Relaxed structures: amorphous Ta80Nb13Ti7 oxide

A learned potential made each cell by melting and quenching, and DFT then relaxed it at 0 K.

A cell of the glass, with its volume free (Nb4O74Ta24Ti2), relaxed in r2SCAN+rVV10:
104
Lattice="11.2236 0 0 0 11.2236 0 0 0 11.2236" pbc="T T T"
O 9.119 7.082 0.214
Nb 3.244 10.882 0.189
O 1.239 0.236 0.486
Ta 6.34 3.682 0.661
O 1.729 5.258 0.77
O 4.266 3.921 0.974
O 8.074 2.584 1.116
O 0.741 7.804 1.135
O 9.904 9.682 1.107
O 10.398 3.701 1.38
O 3.692 6.85 1.351
O 2.972 9.526 1.491
O 7.396 5.368 1.625
Nb 10.081 7.823 1.569
O 3.375 1.158 1.651
Ta 1.29 1.176 2.041
Ta 2.34 7.831 2.134
O 1.823 3.047 2.206
Ta 0.624 4.774 2.212
O 5.87 2.897 2.433
O 10.321 6.001 2.466
O 10.719 1.494 2.587
Ta 9.078 2.426 2.694
Ta 3.971 2.834 2.657
O 8.561 7.678 2.94
O 1.718 6.262 3.225
Ta 8.152 5.746 3.299
O 1.607 11.144 3.371
O 10.854 8.739 3.484
O 8.831 3.992 3.705
O 3.557 4.39 3.656
O 8.295 1.229 3.836
O 2.337 8.646 3.955
O 0.611 4.311 4.133
O 6.478 5.802 4.117
O 3.861 1.731 4.255
O 8.454 9.916 4.445
Ta 0.743 9.979 4.625
Ta 9.333 8.343 4.781
O 10.715 0.121 4.923
Ta 2.144 5.102 4.906
O 3.867 6.703 5.114
O 8.896 6.457 5.156
Ta 8.829 0.304 5.536
Ti 3.393 8.532 5.526
O 4.861 9.503 5.527
O 5.402 3.75 5.559
O 2.515 3.52 5.849
Ta 5.507 5.721 5.816
O 10.86 8.825 5.892
Ta 4.158 2.492 5.977
O 2.068 10.06 6.026
O 8.532 2.111 6.26
O 7.256 10.859 6.375
O 1.646 6.032 6.537
O 6.456 7.153 6.514
O 5.299 1.146 6.696
O 7.197 4.91 6.731
O 8.583 8.447 6.691
Ta 5.605 10.399 7.095
Ta 8.256 6.559 7.224
O 9.713 10.851 7.15
O 9.459 4.846 7.395
O 4.29 5.434 7.365
O 3.271 8.245 7.403
Ta 8.096 3.327 7.56
O 3.634 2.538 7.923
O 3.84 10.847 7.874
O 0.801 8.939 7.991
Ta 10.121 9.209 7.975
O 0.879 3.787 8.077
Ta 2.96 6.55 8.101
O 10.068 7.124 8.089
Ta 2.025 10.382 8.179
O 1.374 0.905 8.294
O 6.411 2.949 8.295
Ta 11.117 5.387 8.448
O 5.96 9.026 8.362
O 6.193 0.189 8.899
Nb 5.086 1.698 8.998
O 9.179 2.689 8.965
O 7.627 6.454 9.01
O 1.32 6.41 9.115
Ta 1.86 2.597 9.233
O 8.519 9.433 9.382
O 10.774 10.268 9.529
O 3.811 6.753 9.794
O 2.929 4.171 9.874
O 2.459 9.944 9.963
O 3.402 1.38 10.121
O 10.427 4.865 10.05
Ta 6.57 9.591 10.117
O 0.513 2.699 10.469
O 5.816 2.358 10.681
O 7.97 4.295 10.682
Ta 9.641 3.174 10.794
Ti 7.403 6.293 10.799
Ta 9.442 10.662 10.808
O 5.698 5.337 10.941
O 6.611 7.957 11.034
O 4.962 10.313 10.977
O 9.764 1.251 11.085
Nb 3.558 5.42 11.149
O 7.569 10.815 11.202

A cell of the glass, with its volume free (Nb4O74Ta24Ti2), relaxed in r2SCAN+rVV10:
104
Lattice="11.3147 0 0 0 11.3147 0 0 0 11.3147" pbc="T T T"
O 6.401 7.782 0.04
O 3.828 1.258 0.078
O 8.293 4.318 0.125
O 11.118 10.989 0.107
O 3.557 4.236 0.169
Nb 0.225 1.537 0.308
Nb 0.367 9.139 0.293
O 4.148 6.804 0.594
O 4.127 10.032 0.922
O 8.315 10.191 0.872
O 10.232 8.29 1.044
O 1.651 2.317 1.219
Ta 3.487 2.749 1.295
O 1.406 5.763 1.396
O 6.125 5.18 1.664
O 7.993 6.832 1.675
Ta 5.779 7.036 1.737
O 1.568 9.42 1.756
Ta 8.064 4.826 1.921
Ta 8.575 8.669 2.144
O 10.885 1.22 2.246
O 9.954 5.165 2.423
O 6.65 8.835 2.418
O 8.082 2.937 2.474
Ta 3.32 9.826 2.498
O 4.81 2.073 2.554
O 3.048 3.934 2.781
Ta 0.297 5.853 2.906
O 4.214 8.121 2.918
O 9.73 10.01 3.113
O 2.809 0.244 3.273
O 0.259 7.565 3.536
O 4.947 10.489 3.534
O 6.196 6.829 3.711
Ta 10.52 0.275 3.788
O 7.631 4.849 3.927
O 8.848 7.887 3.883
Ta 4.419 1.034 4.108
O 1.093 4.846 4.242
O 6.512 1.209 4.277
Nb 7.74 2.791 4.335
Ta 5.706 8.678 4.308
O 8.938 0.934 4.556
Ta 2.942 4.246 4.652
O 4.468 5.281 4.655
O 0.391 10.214 4.69
Ti 10.312 8.473 4.784
O 7.125 9.846 4.884
O 3.359 2.461 4.998
Ta 6.327 5.522 5.29
O 6.349 3.509 5.401
O 11.268 1.263 5.453
O 9.173 3.221 5.543
O 4.343 9.211 5.557
O 10.401 7.075 5.898
O 5.948 7.513 5.939
Ta 6.72 0.028 5.953
O 4.92 0.597 5.963
O 9.587 9.536 6.211
O 7.944 5.719 6.431
Ti 0.708 10.963 6.42
O 2.541 5.005 6.494
Ta 9.727 1.764 6.671
O 7.959 1.079 6.944
O 2.125 0.51 7.045
O 10.917 4.79 6.99
O 5.476 5.045 7.098
Ta 9.5 6.086 7.313
Ta 5.024 8.716 7.33
O 0.667 9.343 7.398
O 6.236 10.167 7.409
O 10.594 0.141 7.585
O 3.14 8.612 7.682
O 1.281 2.958 7.754
Ta 1.259 4.906 7.819
Ta 9.992 9.485 8.083
O 0.865 6.789 8.216
O 9.264 7.745 8.226
O 9.812 2.591 8.306
O 5.928 7.319 8.332
Ta 2.464 1.71 8.508
O 3.876 3.057 8.65
Ta 5.48 4.07 8.618
O 3.958 0.44 8.783
Ta 1.723 8.357 8.913
O 7.11 3.216 8.993
O 9.244 5.068 9.001
O 8.635 10.309 9.15
O 4.82 9.172 9.5
O 3.217 6.955 9.587
O 11.198 9.11 9.63
Ta 8.874 3.415 9.849
O 1.626 4.851 9.778
O 5.424 5.352 9.921
O 1.419 1.361 10.015
Ta 5.138 7.344 10.036
O 2.372 9.855 10.145
Nb 4.074 10.887 10.393
O 6.035 11.168 10.545
O 8.417 1.544 10.641
Ta 7.855 11.123 10.656
O 10.553 2.907 10.934
O 1.311 7.563 10.887
Ta 2.492 5.849 11.121

A cell of the glass, with its volume free (Nb4O74Ta24Ti2), relaxed in r2SCAN+rVV10:
104
Lattice="11.3065 0 0 0 11.3065 0 0 0 11.3065" pbc="T T T"
Ta 7.674 3.696 0.126
O 1.862 11.008 0.126
Ta 2.096 7.16 0.237
O 6.751 2.077 0.305
O 5.891 6.941 0.281
O 3.437 5.53 0.657
O 9.412 3.068 0.756
Ta 2.106 1.415 0.935
O 11.259 1.27 0.998
O 8.297 5.351 1.055
O 8.182 8.023 1.088
O 5.977 4.536 1.235
O 1.068 6.001 1.343
O 10.173 9.897 1.352
O 6.147 10.906 1.504
O 8.409 0.688 1.644
O 1.548 3.168 1.686
Ta 7.082 6.563 1.786
O 2.917 7.926 1.867
Ta 10.289 0.275 2.222
Ta 2.259 4.765 2.278
Ta 9.239 8.699 2.514
O 3.845 3.462 2.616
O 2.823 0.829 2.658
O 6.511 2.248 2.945
O 5.675 7.81 2.972
Ta 6.984 0.4 3.086
Nb 5.526 3.861 3.164
O 10.889 8.153 3.347
O 8.397 10.169 3.319
O 0.392 10.731 3.309
O 3.688 5.803 3.373
O 8.192 7.297 3.436
O 6.616 5.568 3.512
Ta 3.856 7.711 3.492
O 9.929 1.398 3.776
O 1.206 4.873 3.846
O 2.999 9.545 3.935
O 5.335 11.038 3.904
Ta 1.005 9.11 4.2
Ta 3.559 0.25 4.308
O 1.981 7.379 4.524
Ta 6.868 7.113 4.949
O 7.513 0.787 4.983
O 5.639 3.933 5.014
O 4.088 1.852 5.068
O 6.846 8.997 5.229
O 4.829 7.3 5.35
Nb 1.829 5.607 5.504
Ta 9.618 1.214 5.623
O 2.907 4.143 5.816
O 8.655 7.162 5.936
O 0.48 9.416 5.892
O 9.293 10.602 5.854
O 2.454 11.184 5.876
O 9.104 2.974 6.197
Ta 7.418 10.484 6.178
O 11.302 1.019 6.369
Ta 4.533 3.236 6.453
O 0.427 5.383 6.663
O 6.568 6.527 6.803
O 5.662 11.115 6.834
O 2.818 6.674 6.935
Ta 1.078 10.888 7.222
O 6.329 2.805 7.305
Ta 4.638 6.775 7.343
O 4.693 4.9 7.399
O 8.556 1.024 7.561
O 3.865 2.065 7.808
Ta 8.05 2.946 7.818
O 8.39 4.838 7.825
Ta 8.566 6.658 7.761
O 7.679 9.958 8.008
O 5.206 8.579 8.233
O 10.697 10.275 8.2
O 1.854 9.442 8.299
O 1.701 3.795 8.431
O 10.328 6.659 8.437
O 1.697 0.79 8.576
Ta 5.552 10.568 8.644
Ta 0.537 5.364 8.656
Ti 9.261 11.018 8.826
O 7.554 7.4 9.218
Ta 2.669 2.383 9.251
O 4.784 6.467 9.37
O 3.884 10.82 9.405
O 6.45 0.709 9.493
O 10.307 1.141 9.549
O 8.552 2.954 9.735
O 10.774 4.277 9.731
O 1.68 6.234 9.809
O 3.946 3.835 9.878
Ti 6.003 7.928 9.989
O 6.648 4.592 10.085
Ta 2.359 9.752 10.081
O 6.199 9.698 10.411
O 1.186 2.47 10.613
Ta 10.554 2.578 10.637
O 3.521 8.37 10.62
O 8.645 10.741 10.576
Nb 4.894 5.095 10.724
O 3.473 1.736 11.049
O 1.016 8.562 10.971
Nb 7.09 0.178 11.272

A cell of the glass, with its volume free (Nb4O74Ta24Ti2), relaxed in r2SCAN+rVV10:
104
Lattice="11.4196 0 0 0 11.4196 0 0 0 11.4196" pbc="T T T"
Ta 2.753 9.497 0.147
O 1.005 8.588 0.285
Ta 0.795 1.971 0.453
O 3.486 5.074 0.517
O 7.573 6.683 0.483
O 3.822 11.062 0.66
O 0.475 3.707 0.842
O 10.165 7.306 0.766
O 8.259 0.271 0.933
Ta 10.867 5.464 0.85
Ta 7.21 2.135 1.036
O 10.542 0.948 1.106
O 7.374 3.931 1.372
O 3.231 8.149 1.469
O 0.944 6.22 1.867
Nb 4.22 4.692 2.014
O 1.425 1.344 2.118
O 3.926 2.762 2.213
O 9.573 5.181 2.177
O 5.754 5.825 2.2
O 1.702 10.015 2.178
O 6.121 0.987 2.255
Ta 7.661 5.775 2.275
Ta 1.538 7.923 2.363
Ta 9.286 0.399 2.683
O 8.331 7.505 2.919
O 8.56 2.085 2.968
O 11.202 8.513 3.085
Ta 4.838 1.688 3.432
O 3.074 5.182 3.427
O 3.434 0.452 3.534
Ta 1.545 11.401 3.45
O 10.899 11.4 3.51
O 6.082 3.24 3.634
O 8.075 10.694 3.693
Ta 9.833 7.722 4.028
O 7.665 5.274 4.139
O 2.217 7.502 4.067
Ta 7.592 3.31 4.795
O 2.258 10.007 4.847
O 5.129 5.909 4.922
O 10.569 6.218 4.857
Ta 3.306 6.225 5.02
O 1.192 1.124 5.055
O 9.297 8.979 5.249
Ta 7.387 9.737 5.241
O 5.435 10.123 5.155
O 4.788 1.909 5.403
O 9.449 3.693 5.378
O 6.975 7.906 5.357
O 7.563 1.571 5.559
Ta 3.687 9.769 5.956
Nb 6.691 6.101 6.063
O 6.736 4.128 6.25
O 2.601 5.001 6.219
O 3.78 7.837 6.195
Nb 10.173 5.076 6.42
O 9.93 1.048 6.64
O 0.403 3.37 6.619
O 3.43 0.129 6.735
Ta 0.345 1.345 6.652
O 8.599 6.046 6.685
O 7.707 10.511 6.907
Ti 8.205 1.101 7.23
Ta 4.587 1.567 7.226
O 0.315 6.112 7.184
O 5.713 6.689 7.482
O 0.666 11.097 7.55
Ta 2.09 3.722 7.596
O 6.218 0.931 7.822
O 3.978 3.267 7.783
O 2.924 9.449 7.836
O 5.436 9.48 7.931
O 1.797 1.818 7.952
O 8.23 2.584 8.212
O 10.024 4.486 8.309
Ta 4.397 7.908 8.509
Ti 2.219 11.072 8.488
O 2.894 6.747 8.576
Ta 1.048 6.504 8.833
O 0.438 8.29 9.044
Nb 6.755 10.488 8.965
O 8.491 0.114 9.141
O 3.844 0.803 9.064
O 1.57 4.526 9.121
O 7.454 5.201 9.423
Ta 8.762 3.89 9.531
O 9.261 7.441 9.665
O 5.549 7.183 9.848
O 7.333 9.017 9.862
Ta 7.432 7.025 10.141
O 11.069 1.505 10.228
O 3.724 8.797 10.184
O 1.859 10.748 10.233
O 5.839 11.284 10.323
O 0.231 6.248 10.536
Ta 10.727 8.26 10.644
Ta 9.558 0.485 10.765
O 10.108 10.08 10.839
Ta 4.236 1.031 10.905
O 8.384 2.237 10.856
O 9.719 4.517 11.009
O 2.551 1.96 11.112
O 5.596 2.283 11.404

A cell of the glass, with its volume free (Nb3O71Ta23Ti3), relaxed in r2SCAN+rVV10:
100
Lattice="11.3372 0 0 0 11.3372 0 0 0 11.3372" pbc="T T T"
O 6.568 6.981 0.04
O 9.923 2.112 0.112
Ti 3.122 1.767 0.189
O 1.094 9.172 0.32
Ta 3.227 9.256 0.292
Ta 0.556 11.054 0.338
O 2.581 11.141 0.28
O 7.537 0.904 0.394
O 1.123 1.636 0.435
Nb 5.057 5.858 0.427
O 9.727 8.2 0.358
O 4.965 9.939 0.447
O 4.817 1.16 0.602
Ta 7.927 8.151 0.725
O 1.162 4.226 1.125
O 6.104 4.597 1.23
Ta 6.127 11.326 1.171
O 3.356 3.016 1.441
Ta 11.121 2.96 1.354
O 0.374 6.859 1.7
Ta 7.985 4.58 1.81
O 7.25 9.554 1.784
O 9.878 4.278 1.914
O 3.801 5.793 1.935
O 10.774 11.085 1.856
O 8.174 6.612 1.989
O 2.927 8.657 2.058
Ta 2.586 4.447 2.424
O 7.542 2.938 2.649
O 11.249 2.046 2.938
O 6.232 0.284 2.996
Ti 0.096 6.737 3.47
O 1.148 5.031 3.629
O 4.976 9.443 3.646
Ta 10.182 0.471 3.687
O 9.972 7.843 3.743
O 7.702 5.037 3.79
O 8.758 10.543 3.83
Ta 3.189 9.087 3.905
Ta 6.907 9.988 3.949
O 2.969 3.428 3.993
O 7.209 8.135 4.12
O 2.37 10.726 4.068
O 1.453 7.785 4.22
Ta 8.482 6.753 4.319
O 9.037 1.783 4.364
O 10.135 5.569 4.478
Ta 7.53 3.052 4.625
O 5.69 3.96 4.894
O 0.017 0.004 5.027
O 3.154 5.846 5.118
Nb 1.794 4.034 5.427
O 6.581 1.697 5.599
O 3.292 8.552 5.746
O 6.541 10.451 5.705
Nb 1.866 0.213 5.837
O 1.926 1.959 5.8
O 0.004 3.388 5.816
O 8.568 3.837 5.973
Ta 4.658 5.009 5.979
O 5.58 6.677 6.047
Ti 10.208 4.725 6.141
O 0.784 5.713 6.084
O 3.832 0.018 6.185
O 8.235 6.603 6.18
Ta 1.87 7.304 6.173
Ta 5.544 0.516 6.664
O 3.129 4.005 6.806
O 0.64 8.501 6.936
O 1.251 10.999 7.535
Ta 6.711 6.916 7.577
O 4.959 2.059 7.7
O 2.754 6.644 7.747
O 7.333 8.645 7.708
O 5.529 4.773 7.758
O 9.545 10.051 7.841
O 10.219 5.343 7.902
Ta 11.301 9.74 8.321
O 6.166 11.017 8.272
O 5.207 7.354 8.718
Ta 7.814 10.202 8.779
O 7.733 5.998 8.942
O 9.129 3.161 8.974
Ta 4.933 3.368 9.008
O 8.411 0.64 9.285
Ta 9.228 4.988 9.432
Ta 3.434 7.151 9.414
O 11.212 8.298 9.479
O 2.966 8.961 9.643
O 6.418 2.821 9.914
O 3.436 2.601 9.952
O 11.225 10.93 9.951
O 4.363 5.17 10.147
Ta 8.293 2.156 10.413
O 7.66 9.375 10.419
O 1.789 6.627 10.461
O 10.456 5.762 10.653
O 8.277 4.154 11.18
Ta 0.167 7.289 11.17
O 4.073 7.507 11.334

A cell of the glass, with its volume free (Nb4O74Ta24Ti2), relaxed in r2SCAN+rVV10:
104
Lattice="11.3411 0 0 0 11.3411 0 0 0 11.3411" pbc="T T T"
O 1.115 4.387 0.043
O 8.843 0.936 0.218
Ta 2.962 4.437 0.18
O 7.283 7.768 0.2
O 10.121 3.287 0.315
O 4.819 8.69 0.307
Ta 10.702 1.419 0.361
O 6.129 1.346 0.976
O 3.706 2.861 0.99
O 5.634 6.087 1.018
O 1.872 9.233 1.083
Nb 3.599 9.894 1.109
Ta 7.693 6.214 1.34
O 8.443 9.708 1.368
O 10.94 11.019 1.449
O 9.676 5.725 1.513
O 3.754 0.244 1.871
O 3.347 5.298 1.883
O 10.858 8.287 1.868
O 11.26 2.092 2.146
Ta 4.782 1.841 2.273
Ta 9.806 10.006 2.531
O 0.496 5.711 2.745
O 8.392 7.357 2.693
O 7.009 5.228 2.771
O 4.213 9.144 2.796
O 8.641 2.753 2.942
Nb 5.005 5.391 2.856
O 5.252 3.558 3.009
Ta 10.247 6.886 3.089
Nb 10.486 3.056 3.534
O 8.875 11.297 3.513
O 6.251 1.206 3.553
O 3.592 1.911 3.932
O 9.671 4.897 4.083
O 5.005 6.802 4.099
O 2.423 7.352 4.142
O 9.934 8.756 4.084
Ta 7.956 1.453 4.193
O 0.989 3.533 4.33
Ta 1.628 5.688 4.299
O 3.284 4.684 4.373
Ta 3.981 8.472 4.507
O 11.263 6.94 4.808
O 10.013 2.009 4.908
O 2.802 9.961 5.041
Ta 2.663 2.888 5.137
O 5.428 9.246 5.55
O 0.069 10.311 5.455
O 7.503 3.211 5.721
Ta 8.725 4.721 5.747
O 8.29 6.51 5.673
O 1.899 1.263 5.907
Ta 10.792 8.528 5.885
O 7.66 0.678 5.958
O 1.366 5.323 6.159
Ta 1.704 10.777 6.342
O 3.597 7.78 6.605
O 10.252 4.245 6.669
O 9.137 8.94 6.686
O 3.533 3.394 6.785
O 1.101 8.704 6.972
Ta 6.862 1.838 7.201
O 5.098 1.271 7.277
O 10.494 6.886 7.314
Ta 5.208 8.702 7.345
O 6.625 7.549 7.459
Ta 8.564 7.327 7.564
Ta 0.323 5.054 7.75
O 3.121 10.173 7.726
O 8.203 5.293 7.882
O 0.706 0.031 8.01
O 0.982 3.335 8.237
O 6.117 3.542 8.154
Ta 2.389 7.978 8.264
O 5.677 10.223 8.338
Ti 4.237 2.911 8.383
O 1.648 6.31 8.538
O 7.738 1.38 8.735
O 2.937 1.464 8.722
Ta 0.853 1.555 9.04
O 4.201 7.962 9.028
Ta 4.226 11.338 9.019
O 10.518 5.02 9.337
O 8.528 8.067 9.276
Ta 7.224 4.691 9.437
O 10.453 1.68 9.677
O 5.939 5.921 9.715
O 1.502 8.817 9.75
O 5.297 1.37 9.8
O 3.678 3.916 9.78
O 7.118 10.604 10.414
O 7.2 3.185 10.593
O 3.603 10.649 10.596
Ta 7.136 1.28 10.729
O 10.186 9.484 10.699
Ti 4.876 7.095 10.812
Ta 8.241 9.223 10.829
O 1.155 1.192 10.919
O 8.412 5.425 10.863
O 3.324 6.292 10.929
O 0.097 6.852 11.116
Ta 10.566 5.02 11.196
Nb 0.41 8.623 11.287
